Relaxed structures from a DFT study of these cases:
- rutile TiO2 with 4 F for O and 1 Ti vacancy in 16 formula units; lowest arrangement found, stress-free
- anatase TiO2 with 4 F for O and 1 Ti vacancy in 16 formula units; lowest arrangement found, stress-free
- α-PbO2-type TiO2 with 4 F for O and 1 Ti vacancy in 16 formula units; lowest arrangement found, stress-free

They can include metastable forms, forms that only their symmetry keeps from distorting, and reference structures, such as a clean host or a free molecule. Many lattices were held, and may come from another functional. Learned potentials proposed many of the starting structures, and made any amorphous part.

A crystal, started in the rutile structure (4 F, 28 O and 15 Ti atoms), loosely relaxed in PBEsol with the lattice free:
47
Lattice="4.6375 4.6368 5.8466 4.6607 4.6609 -5.8831 -4.5799 4.6032 -5.8652" pbc="T T T"
O 0.99 8.361 -10.329
Ti -0.072 9.096 -8.868
O -1.332 7.845 -8.799
F 1.516 10.657 -8.826
Ti -2.13 6.883 -7.526
Ti 2.323 6.94 -7.369
O 0.983 8.335 -7.406
Ti 2.46 11.493 -7.214
O -1.324 7.809 -5.977
O 1.465 10.627 -6.045
F 3.389 12.548 -6.011
Ti -4.42 4.741 -5.897
O -3.117 6.03 -5.911
O 1.462 6.038 -5.924
O 3.29 7.857 -5.927
Ti 0.183 9.347 -5.906
Ti -2.124 7.014 -4.574
O 0.878 3.77 -4.455
O 3.791 5.549 -4.466
O 5.616 8.337 -4.472
F 3.862 10.105 -4.47
O -0.885 5.529 -4.449
Ti 2.334 6.916 -4.427
O 0.968 8.338 -4.45
O -1.376 3.187 -2.977
Ti 0.042 4.533 -3.048
O 1.462 6.026 -2.998
O -1.367 7.784 -2.982
O 3.291 7.84 -3.006
Ti -0.059 9.105 -2.958
Ti 4.714 9.134 -2.952
O 6.109 10.664 -3.019
F 1.393 10.564 -2.876
O 3.788 10.141 -1.59
O 0.933 3.686 -1.519
O -0.854 5.522 -1.484
O 3.76 5.535 -1.539
Ti 2.351 6.885 -1.484
O 0.963 8.323 -1.521
O 5.617 8.342 -1.546
Ti 0.048 4.49 -0.116
O 1.457 6.008 -0.055
O 3.273 7.831 -0.072
Ti 4.689 9.171 -0.009
O 3.757 5.513 1.413
Ti 2.324 6.894 1.441
O 3.747 5.513 4.349

A crystal, started in the rutile structure (4 F, 28 O and 15 Ti atoms), loosely relaxed in PBEsol with the lattice free:
47
Lattice="4.6334 4.6289 5.8688 4.6354 4.6347 -5.8746 -4.5969 4.5982 -5.8731" pbc="T T T"
O 0.93 8.36 -10.268
Ti -2.201 6.861 -7.48
Ti 2.335 6.943 -7.383
O 0.945 8.364 -7.328
Ti 2.508 11.633 -7.163
Ti 4.636 4.686 -5.857
O 1.417 6.037 -5.874
O 3.237 7.848 -5.854
Ti 0.049 4.593 -5.796
O 0.834 3.784 -4.399
O -0.916 5.558 -4.388
O 3.74 5.554 -4.399
Ti 2.321 6.959 -4.443
O 0.915 8.347 -4.404
O 5.573 8.341 -4.393
F 3.794 10.088 -4.394
Ti 0.042 4.593 -2.989
F 6.032 6.046 -2.952
O -1.415 3.213 -2.938
Ti 4.495 4.525 -2.937
O 1.421 6.036 -2.922
O 3.245 7.841 -2.949
Ti 4.719 9.175 -2.886
O 6.046 10.657 -2.932
O 3.23 3.276 -2.826
O 0.897 3.705 -1.456
O 3.745 5.563 -1.451
Ti 2.304 6.979 -1.507
O 5.543 8.322 -1.465
O 0.962 8.366 -1.492
O 3.726 10.14 -1.517
O -0.912 5.512 -1.421
Ti 0.05 4.582 -0.077
F 5.99 6.014 -0.078
O 7.949 7.953 -0.117
O 1.424 1.437 0.004
O 3.221 3.222 -0.038
Ti 4.587 4.629 -0.024
O 1.408 6.03 0.005
O 3.222 7.846 0.01
Ti 2.324 2.343 1.329
Ti 2.306 6.953 1.428
O 3.72 5.524 1.464
Ti 4.507 4.537 2.924
O 3.194 3.204 2.97
F 5.945 5.99 3.011
O 3.74 5.571 4.388

A crystal, started in the rutile structure (4 F, 28 O and 15 Ti atoms), loosely relaxed in PBEsol with the lattice free:
47
Lattice="4.6086 4.6123 5.8834 4.6141 4.6059 -5.8827 -4.6144 4.6117 -5.8785" pbc="T T T"
O 0.892 8.341 -10.289
F 0.951 8.27 -7.495
Ti 2.37 6.842 -7.397
F -3.251 5.972 -5.863
O 1.389 6.028 -5.881
O 3.18 7.824 -5.881
Ti 2.225 6.982 -4.452
O 0.894 3.716 -4.401
O -0.919 5.514 -4.392
O 3.73 5.503 -4.405
O 5.496 8.305 -4.403
O 3.697 10.118 -4.389
Ti 2.209 11.432 -4.426
O 0.954 8.272 -4.253
Ti 0.014 4.622 -2.967
Ti 4.633 4.679 -3.008
Ti 0.102 9.199 -3.015
Ti 4.587 9.189 -2.963
O -1.411 3.206 -2.934
O 3.233 3.244 -2.924
O 1.409 5.991 -2.908
O 6.003 6.012 -2.926
O 3.225 7.801 -2.906
O 6.01 10.621 -2.935
F 3.665 5.556 -1.575
Ti 2.436 2.437 -1.504
O -0.91 5.518 -1.453
Ti 2.239 6.973 -1.477
O 0.894 8.337 -1.455
O 3.687 10.12 -1.452
O 0.886 3.7 -1.445
Ti 6.825 6.822 -1.419
O 5.505 8.326 -1.445
O 3.122 3.14 0.016
Ti -0.018 4.592 -0.026
O 1.408 6.018 0.017
O 6.044 6.059 0.017
O 3.198 7.799 0.016
O 7.814 7.818 0.016
Ti 9.049 9.145 -0.027
Ti 4.599 9.234 -0.024
Ti 2.434 2.441 1.529
Ti 2.222 6.988 1.455
F 3.643 5.582 1.607
O 3.21 3.249 2.962
O 6.001 6.035 2.968
O 3.706 5.525 4.442

A crystal, started in the rutile structure (Ti15O28F4), loosely relaxed in PBEsol with the lattice free:
{"group": "Cm", "cell": {"a": 11.774, "b": 13.025, "c": 8.763, "beta": 131.97}, "sites": [["F", "2a", 0.2386, 0.5, 0.2051], ["F", "2a", 0.2547, 0, 0.789], ["F", "4b", 0.4964, 0.1574, 0.9963], ["O", "2a", 0.0224, 0, 0.8021], ["O", "2a", 0.0288, 0.5, 0.7896], ["O", "2a", 0.2192, 0, 0.1901], ["O", "2a", 0.2741, 0.5, 0.804], ["O", "2a", 0.4647, 0, 0.2046], ["O", "2a", 0.4712, 0.5, 0.1919], ["O", "4b", 0.0238, 0.2497, 0.2995], ["O", "4b", 0.2206, 0.2504, 0.694], ["O", "4b", 0.2468, 0.0979, 0.499], ["O", "4b", 0.2469, 0.4021, 0.4958], ["O", "4b", 0.2469, 0.1534, 0.9957], ["O", "4b", 0.247, 0.3467, 0.9993], ["O", "4b", 0.2724, 0.2494, 0.2997], ["O", "4b", 0.4695, 0.2501, 0.6943], ["O", "4b", 0.4964, 0.3481, 0.9966], ["O", "4b", 0.4967, 0.4018, 0.497], ["O", "4b", 0.4969, 0.1001, 0.4973], ["Ti", "2a", 0.1078, 0, 0.4759], ["Ti", "2a", 0.1202, 0.5, 0.4855], ["Ti", "2a", 0.2293, 0.5, 0.9763], ["Ti", "2a", 0.2642, 0, 0.0178], ["Ti", "2a", 0.3734, 0, 0.5088], ["Ti", "2a", 0.3853, 0.5, 0.5182], ["Ti", "2a", 0.4966, 0.5, 0.9968], ["Ti", "4b", 0.0002, 0.2554, 0.503], ["Ti", "4b", 0.1291, 0.2435, 0.0059], ["Ti", "4b", 0.2508, 0.2499, 0.5044], ["Ti", "4b", 0.3734, 0.2564, 0.0062]]}

A crystal, started in the rutile structure (4 F, 28 O and 15 Ti atoms), relaxed in PBEsol with the lattice free:
47
Lattice="4.5955 4.603 5.8739 4.602 4.5954 -5.873 -4.6175 4.6173 -5.868" pbc="T T T"
O 0.841 8.298 -10.223
F 0.93 8.253 -7.444
Ti -2.403 6.822 -7.349
Ti 2.357 6.816 -7.346
Ti 2.217 11.445 -7.244
Ti -0.017 4.605 -5.868
Ti 4.511 4.621 -5.864
Ti 4.58 9.186 -5.868
O -3.253 5.978 -5.833
O 1.367 6.003 -5.849
O 3.164 7.788 -5.848
O 3.177 12.412 -5.832
O 0.874 3.694 -4.371
O -0.938 5.501 -4.368
O 3.683 5.455 -4.354
Ti 2.211 6.961 -4.408
O 5.468 8.276 -4.378
O 3.665 10.091 -4.358
Ti 2.21 11.441 -4.435
Ti -2.391 6.837 -4.298
O 0.925 8.243 -4.245
Ti -0.041 9.073 -3.026
O -1.429 3.19 -2.909
Ti 4.473 4.525 -2.928
Ti 0.009 4.613 -2.929
O 1.385 5.964 -2.88
O 5.965 5.97 -2.903
O 3.192 7.779 -2.883
Ti 4.562 9.167 -2.931
O 5.969 10.588 -2.903
O 3.181 3.193 -2.848
F 3.641 5.544 -1.534
O 0.868 3.676 -1.419
O -0.929 5.498 -1.433
Ti 2.198 6.976 -1.436
O 0.844 8.298 -1.45
O 5.471 8.297 -1.424
O 3.649 10.096 -1.425
F 3.116 3.133 0.036
O 1.38 5.997 0.038
O 6.027 6.037 0.035
O 3.154 7.79 0.039
Ti 2.183 6.986 1.497
F 3.612 5.56 1.612
O 3.161 3.193 2.932
O 5.952 5.986 2.979
O 3.667 5.486 4.441

A crystal, started in the rutile structure (4 F, 28 O and 15 Ti atoms), relaxed in r2SCAN+rVV10 with the lattice free:
47
Lattice="4.5843 4.5916 5.8926 4.5904 4.5839 -5.8914 -4.6071 4.6067 -5.8867" pbc="T T T"
O 0.839 8.277 -10.257
F 0.923 8.234 -7.46
Ti -2.398 6.812 -7.372
Ti 2.349 6.8 -7.356
Ti -0.02 4.594 -5.865
Ti 4.497 4.604 -5.884
O -3.244 5.965 -5.855
O 1.365 5.987 -5.871
O 3.158 7.769 -5.869
Ti 4.565 9.167 -5.865
O 3.166 12.379 -5.854
O 0.873 3.686 -4.387
O 3.673 5.443 -4.371
O -0.934 5.492 -4.386
Ti 2.204 6.945 -4.412
O 5.457 8.256 -4.394
O 3.655 10.066 -4.376
Ti -2.387 6.828 -4.316
O 0.916 8.226 -4.274
Ti -0.037 9.049 -3.041
O -1.424 3.185 -2.92
O 3.175 3.185 -2.862
Ti 4.464 4.516 -2.938
Ti 0.003 4.599 -2.918
O 1.384 5.95 -2.892
O 5.948 5.953 -2.915
O 3.185 7.759 -2.894
Ti 4.552 9.15 -2.918
O 5.954 10.564 -2.915
F 3.634 5.526 -1.529
O 0.844 8.275 -1.459
O 0.869 3.668 -1.426
O -0.926 5.486 -1.442
Ti 6.808 6.806 -1.381
Ti 2.195 6.954 -1.434
O 5.458 8.277 -1.433
O 3.641 10.073 -1.434
F 3.117 3.133 0.032
O 1.377 5.981 0.037
O 6.003 6.016 0.032
O 3.149 7.772 0.038
Ti 6.801 6.803 1.435
Ti 2.181 6.966 1.509
F 3.603 5.543 1.604
O 3.153 3.187 2.939
O 5.936 5.971 2.986
O 3.657 5.473 4.451

A crystal, started in the rutile structure (4 F, 28 O and 15 Ti atoms), relaxed in LDA with the lattice free:
47
Lattice="4.5502 4.5564 5.8306 4.5563 4.5492 -5.8298 -4.5733 4.5722 -5.8251" pbc="T T T"
O 0.832 8.215 -10.152
F 0.919 8.167 -7.388
Ti 2.326 6.75 -7.279
Ti -0.024 4.558 -5.803
Ti 4.471 4.57 -5.826
O -3.22 5.918 -5.792
O 1.354 5.94 -5.812
O 3.136 7.713 -5.81
Ti 4.525 9.097 -5.802
O 3.143 12.286 -5.791
Ti 2.19 6.886 -4.366
O 0.867 3.655 -4.341
O 3.642 5.406 -4.325
O -0.928 5.453 -4.34
O 5.419 8.192 -4.349
O 3.625 9.991 -4.33
O 0.913 8.162 -4.226
Ti -0.038 8.991 -3.003
O -1.412 3.164 -2.891
Ti 4.44 4.491 -2.911
Ti -0.003 4.561 -2.887
O 1.375 5.902 -2.862
O 5.9 5.902 -2.886
O 3.164 7.699 -2.864
Ti 4.516 9.082 -2.886
O 5.908 10.481 -2.887
O 3.15 3.159 -2.835
Ti 2.196 2.199 -1.472
F 3.604 5.485 -1.515
O 0.864 3.639 -1.41
O -0.921 5.446 -1.428
Ti 6.757 6.759 -1.367
Ti 2.181 6.895 -1.423
O 0.837 8.212 -1.441
O 5.419 8.211 -1.418
O 3.614 9.998 -1.419
F 3.095 3.11 0.033
O 1.367 5.932 0.036
O 5.954 5.965 0.032
O 3.13 7.713 0.037
Ti 6.751 6.754 1.423
Ti 2.165 6.909 1.489
Ti 2.205 2.21 1.552
F 3.573 5.504 1.59
O 3.128 3.163 2.914
O 5.886 5.922 2.957
O 3.63 5.432 4.399

A crystal, started in the columbite structure (4 F, 28 O and 15 Ti atoms), loosely relaxed in PBEsol with the lattice free:
47
Lattice="4.5631 5.5268 0.0093 4.5185 -5.4898 -0.01 0.0007 -0.0173 -9.7972" pbc="T T T"
O 3.291 -3.405 -9.362
O 3.51 -0.637 -9.396
O 3.311 2.101 -9.383
O 8.045 -0.66 -9.349
Ti 2.2 -1.776 -8.636
Ti 6.79 -1.783 -8.574
Ti 4.545 0.922 -8.606
Ti 4.556 -4.525 -8.536
O 5.771 -3.38 -7.736
O 1.015 -0.655 -7.745
O 5.582 -0.643 -7.729
O 5.765 2.113 -7.742
O 3.284 -2.095 -6.932
O 3.522 0.666 -6.929
O 8.059 0.694 -6.91
O 3.333 3.398 -6.93
Ti 6.755 1.827 -6.192
Ti 4.512 -0.992 -6.138
Ti 2.376 1.873 -6.119
Ti 4.521 4.586 -6.054
F 1.139 0.604 -5.416
O 5.746 -2.109 -5.284
O 5.588 0.69 -5.286
O 5.778 3.443 -5.271
F 3.253 -3.343 -4.555
O 7.986 -0.701 -4.559
O 3.497 -0.67 -4.492
O 3.29 2.076 -4.467
Ti 2.348 -1.847 -3.702
Ti 6.845 -1.745 -3.701
Ti 4.61 0.972 -3.646
O 5.803 2.124 -2.861
F 5.817 -3.317 -2.762
F 1.11 -0.711 -2.816
O 5.564 -0.621 -2.845
O 3.319 -2.095 -2.068
O 3.5 0.669 -2.045
O 3.346 3.425 -2.038
O 7.979 0.634 -1.86
Ti 4.547 -0.924 -1.225
Ti 2.299 1.791 -1.177
Ti 6.864 1.842 -1.211
Ti 4.419 4.671 -1.207
O 5.775 -2.06 -0.394
O 1.053 0.686 -0.374
O 5.561 0.684 -0.384
O 5.788 3.493 -0.379

A crystal, started in the columbite structure (4 F, 28 O and 15 Ti atoms), loosely relaxed in PBEsol with the lattice free:
47
Lattice="4.5384 5.5075 0.0015 4.5481 -5.5156 0.0062 -0.0084 0.0042 -9.7946" pbc="T T T"
O 3.367 -3.472 -9.467
O 3.562 -0.581 -9.482
O 8.058 -0.674 -9.38
O 3.281 2.116 -9.399
Ti 4.394 0.772 -8.674
Ti 4.501 -4.513 -8.575
Ti 6.802 -1.826 -8.563
O 5.781 -3.413 -7.735
O 5.562 -0.685 -7.735
F 0.952 -0.581 -7.675
F 5.709 2.001 -7.681
O 3.482 0.634 -6.937
O 8 0.683 -6.942
O 3.305 3.413 -6.945
F 3.397 -2.142 -6.82
Ti 4.614 -0.87 -6.065
Ti 2.286 1.792 -6.13
Ti 6.818 1.809 -6.089
Ti 4.506 4.539 -6.077
O 5.779 -2.09 -5.288
O 1.017 0.665 -5.304
O 5.591 0.65 -5.296
O 5.784 3.417 -5.336
O 3.291 -3.424 -4.503
O 3.497 -0.659 -4.5
O 8.042 -0.659 -4.503
O 3.306 2.1 -4.51
Ti 4.57 -4.537 -3.691
Ti 2.261 -1.78 -3.655
Ti 6.781 -1.788 -3.649
Ti 4.534 0.999 -3.62
O 1.019 -0.628 -2.869
O 5.581 -0.634 -2.869
O 5.778 2.117 -2.875
O 5.767 -3.396 -2.842
O 3.288 -2.086 -2.062
O 3.492 0.678 -2.067
O 8.037 0.653 -2.058
O 3.291 3.434 -2.054
Ti 4.439 4.652 -1.255
Ti 4.527 -0.952 -1.195
Ti 2.25 1.792 -1.194
Ti 6.855 1.841 -1.161
F 5.67 3.375 -0.549
O 5.788 -2.106 -0.396
O 1.046 0.634 -0.398
O 5.61 0.681 -0.413

A crystal, started in the columbite structure (4 F, 28 O and 15 Ti atoms), loosely relaxed in PBEsol with the lattice free:
47
Lattice="4.5324 5.508 -0.0118 4.559 -5.5301 -0.002 0.0149 0.0088 -9.7761" pbc="T T T"
O 3.449 -3.491 -9.455
F 3.612 -0.608 -9.484
O 8.101 -0.683 -9.39
O 3.329 2.088 -9.4
Ti 4.551 -4.556 -8.582
Ti 6.847 -1.82 -8.599
Ti 4.613 0.956 -8.572
O 5.838 -3.434 -7.754
O 5.595 -0.706 -7.763
F 1.016 -0.6 -7.662
O 5.743 2 -7.678
O 3.519 0.61 -6.964
O 8.065 0.644 -6.954
O 3.34 3.401 -6.957
F 3.45 -2.162 -6.814
Ti 2.347 1.788 -6.189
Ti 6.818 1.809 -6.202
Ti 4.678 -0.9 -6.063
Ti 4.544 4.524 -6.103
O 5.837 -2.106 -5.306
O 5.633 0.634 -5.301
O 1.075 0.665 -5.317
O 5.822 3.417 -5.33
O 3.355 -3.425 -4.483
O 3.55 -0.667 -4.504
O 8.106 -0.669 -4.51
O 3.355 2.105 -4.523
Ti 4.635 -4.535 -3.791
Ti 6.892 -1.851 -3.661
Ti 2.314 -1.802 -3.673
Ti 4.594 0.989 -3.66
O 5.823 -3.435 -2.87
O 1.062 -0.652 -2.858
O 5.634 -0.668 -2.867
O 5.827 2.084 -2.884
O 3.352 -2.095 -2.051
O 3.553 0.655 -2.068
F 8.048 0.664 -2.101
O 3.324 3.425 -2.071
Ti 4.639 -0.966 -1.29
Ti 2.311 1.768 -1.224
Ti 4.627 4.538 -1.2
Ti 6.746 2.009 -1.064
O 5.694 3.343 -0.479
O 5.821 -2.131 -0.436
O 1.073 0.616 -0.431
O 5.634 0.631 -0.42

A crystal, started in the columbite structure (Ti15O28F4), loosely relaxed in PBEsol with the lattice free:
{"group": "C2", "cell": {"a": 9.093, "b": 11.024, "c": 9.813, "beta": 90.17}, "sites": [["F", "4c", 0.1197, 0.5693, 0.5913], ["F", "4c", 0.1251, 0.4442, 0.3199], ["O", "4c", 0.1112, 0.4409, 0.8336], ["O", "4c", 0.1118, 0.0594, 0.5853], ["O", "4c", 0.1127, 0.5603, 0.0838], ["O", "4c", 0.1129, 0.9392, 0.8349], ["O", "4c", 0.1143, 0.9416, 0.3343], ["O", "4c", 0.1155, 0.0593, 0.0848], ["O", "4c", 0.1309, 0.6872, 0.3329], ["O", "4c", 0.1339, 0.6912, 0.8345], ["O", "4c", 0.1352, 0.1891, 0.8359], ["O", "4c", 0.1355, 0.8081, 0.0828], ["O", "4c", 0.1356, 0.1923, 0.3332], ["O", "4c", 0.1362, 0.8125, 0.585], ["O", "4c", 0.1367, 0.3086, 0.0832], ["O", "4c", 0.1446, 0.3033, 0.5928], ["Ti", "2a", 0, 0.4108, 0], ["Ti", "2a", 0, 0.9097, 0], ["Ti", "2b", 0, 0.9177, 0.5], ["Ti", "4c", 0.0012, 0.5855, 0.2458], ["Ti", "4c", 0.005, 0.0869, 0.2509], ["Ti", "4c", 0.2346, 0.1795, 0.5112], ["Ti", "4c", 0.2387, 0.8295, 0.7532], ["Ti", "4c", 0.2462, 0.163, 0.9958], ["Ti", "4c", 0.2476, 0.3378, 0.7481]]}

A crystal, started in the columbite structure (4 F, 28 O and 15 Ti atoms), loosely relaxed in PBEsol with the lattice free:
47
Lattice="4.5343 5.5039 -0.0007 4.5444 -5.5123 0.0084 -0.0083 0.0082 -9.8091" pbc="T T T"
O 3.366 -3.465 -9.452
F 3.528 -0.598 -9.47
O 8.044 -0.673 -9.358
O 3.288 2.078 -9.394
Ti 4.491 -4.518 -8.593
Ti 4.439 0.891 -8.6
Ti 6.8 -1.801 -8.537
O 5.535 -0.671 -7.758
O 5.775 -3.405 -7.743
F 0.966 -0.583 -7.682
F 5.691 2.022 -7.711
O 3.477 0.636 -6.973
O 7.99 0.69 -6.951
O 3.311 3.431 -6.959
F 3.389 -2.138 -6.829
Ti 4.616 -0.875 -6.053
Ti 2.208 1.775 -6.125
Ti 4.527 4.545 -6.084
Ti 6.862 1.815 -6.044
O 5.779 -2.099 -5.304
O 5.583 0.648 -5.305
O 1.015 0.656 -5.321
O 5.789 3.411 -5.345
O 3.304 -3.425 -4.505
O 3.5 -0.661 -4.505
O 8.034 -0.669 -4.503
O 3.302 2.102 -4.514
Ti 4.499 -4.593 -3.559
Ti 6.856 -1.85 -3.644
Ti 2.267 -1.79 -3.638
Ti 4.536 0.996 -3.633
O 5.577 -0.654 -2.858
O 1.025 -0.639 -2.877
O 5.785 2.094 -2.915
O 5.776 -3.408 -2.834
O 3.32 -2.068 -2.062
O 8.017 0.686 -2.067
O 3.277 3.412 -2.059
O 3.511 0.663 -2.041
Ti 4.624 -0.965 -1.286
Ti 2.251 1.793 -1.229
Ti 4.556 4.558 -1.161
Ti 6.761 1.912 -1.078
O 5.664 3.327 -0.584
O 5.781 -2.106 -0.39
O 1.057 0.629 -0.393
O 5.574 0.628 -0.372

A crystal, started in the columbite structure (Ti15O28F4), relaxed in PBEsol with the lattice free:
{"group": "C2", "cell": {"a": 9.083, "b": 11.023, "c": 9.775, "beta": 90.02}, "sites": [["F", "4c", 0.125, 0.4427, 0.3204], ["F", "4c", 0.1428, 0.3019, 0.5919], ["O", "4c", 0.113, 0.557, 0.0826], ["O", "4c", 0.1132, 0.4369, 0.8325], ["O", "4c", 0.1133, 0.0577, 0.5843], ["O", "4c", 0.1134, 0.9376, 0.8346], ["O", "4c", 0.1136, 0.9386, 0.3336], ["O", "4c", 0.1145, 0.0569, 0.0847], ["O", "4c", 0.1222, 0.5637, 0.5913], ["O", "4c", 0.1326, 0.6873, 0.3342], ["O", "4c", 0.1332, 0.1919, 0.3346], ["O", "4c", 0.1348, 0.6889, 0.8351], ["O", "4c", 0.1355, 0.8073, 0.0845], ["O", "4c", 0.1364, 0.3072, 0.0835], ["O", "4c", 0.137, 0.1881, 0.8337], ["O", "4c", 0.1385, 0.8099, 0.5831], ["Ti", "2a", 0, 0.4111, 0], ["Ti", "2a", 0, 0.9137, 0], ["Ti", "2b", 0, 0.9126, 0.5], ["Ti", "4c", 0.0001, 0.087, 0.2529], ["Ti", "4c", 0.0049, 0.5818, 0.7429], ["Ti", "4c", 0.2421, 0.8261, 0.7555], ["Ti", "4c", 0.246, 0.6593, 0.501], ["Ti", "4c", 0.2461, 0.8356, 0.2462], ["Ti", "4c", 0.2493, 0.657, 0.0038]]}

A crystal, started in the columbite structure (Ti15O28F4), loosely relaxed in r2SCAN+rVV10 with the lattice free:
{"group": "C2", "cell": {"a": 9.073, "b": 11.018, "c": 9.78, "beta": 90.04}, "sites": [["F", "4c", 0.1248, 0.4428, 0.3221], ["F", "4c", 0.1415, 0.3019, 0.5917], ["O", "4c", 0.1134, 0.4373, 0.8324], ["O", "4c", 0.1134, 0.5565, 0.0833], ["O", "4c", 0.1137, 0.0572, 0.5847], ["O", "4c", 0.114, 0.9381, 0.8348], ["O", "4c", 0.1142, 0.939, 0.334], ["O", "4c", 0.115, 0.0565, 0.0849], ["O", "4c", 0.1224, 0.5627, 0.5905], ["O", "4c", 0.1325, 0.1925, 0.3349], ["O", "4c", 0.1325, 0.6878, 0.3345], ["O", "4c", 0.1345, 0.6892, 0.8348], ["O", "4c", 0.1352, 0.807, 0.0848], ["O", "4c", 0.1359, 0.3069, 0.0838], ["O", "4c", 0.1366, 0.1886, 0.834], ["O", "4c", 0.1382, 0.8094, 0.5832], ["Ti", "2a", 0, 0.411, 0], ["Ti", "2a", 0, 0.9136, 0], ["Ti", "2b", 0, 0.9125, 0.5], ["Ti", "4c", 0.0001, 0.0873, 0.2526], ["Ti", "4c", 0.0053, 0.5816, 0.7418], ["Ti", "4c", 0.2424, 0.8266, 0.7553], ["Ti", "4c", 0.2463, 0.8356, 0.2466], ["Ti", "4c", 0.2463, 0.6592, 0.501], ["Ti", "4c", 0.2488, 0.6569, 0.0038]]}

A crystal, started in the columbite structure (Ti15O28F4), loosely relaxed in LDA with the lattice free:
{"group": "C2", "cell": {"a": 9.006, "b": 10.909, "c": 9.699, "beta": 90.06}, "sites": [["F", "4c", 0.1251, 0.443, 0.3212], ["F", "4c", 0.1417, 0.302, 0.5909], ["O", "4c", 0.1128, 0.5568, 0.083], ["O", "4c", 0.1128, 0.4371, 0.8322], ["O", "4c", 0.1133, 0.0575, 0.5843], ["O", "4c", 0.1133, 0.9382, 0.8342], ["O", "4c", 0.1138, 0.939, 0.3336], ["O", "4c", 0.1145, 0.0569, 0.0846], ["O", "4c", 0.122, 0.5624, 0.5907], ["O", "4c", 0.1332, 0.688, 0.3341], ["O", "4c", 0.1334, 0.1923, 0.3346], ["O", "4c", 0.1344, 0.6889, 0.8351], ["O", "4c", 0.1357, 0.8072, 0.0845], ["O", "4c", 0.1367, 0.3069, 0.0833], ["O", "4c", 0.1369, 0.1887, 0.8334], ["O", "4c", 0.1384, 0.8094, 0.5827], ["Ti", "2a", 0, 0.4119, 0], ["Ti", "2a", 0, 0.9142, 0], ["Ti", "2b", 0, 0.9133, 0.5], ["Ti", "4c", 0, 0.0862, 0.2524], ["Ti", "4c", 0.0048, 0.5809, 0.7425], ["Ti", "4c", 0.2427, 0.8256, 0.7549], ["Ti", "4c", 0.2461, 0.6596, 0.5011], ["Ti", "4c", 0.2465, 0.8348, 0.247], ["Ti", "4c", 0.249, 0.658, 0.0036]]}
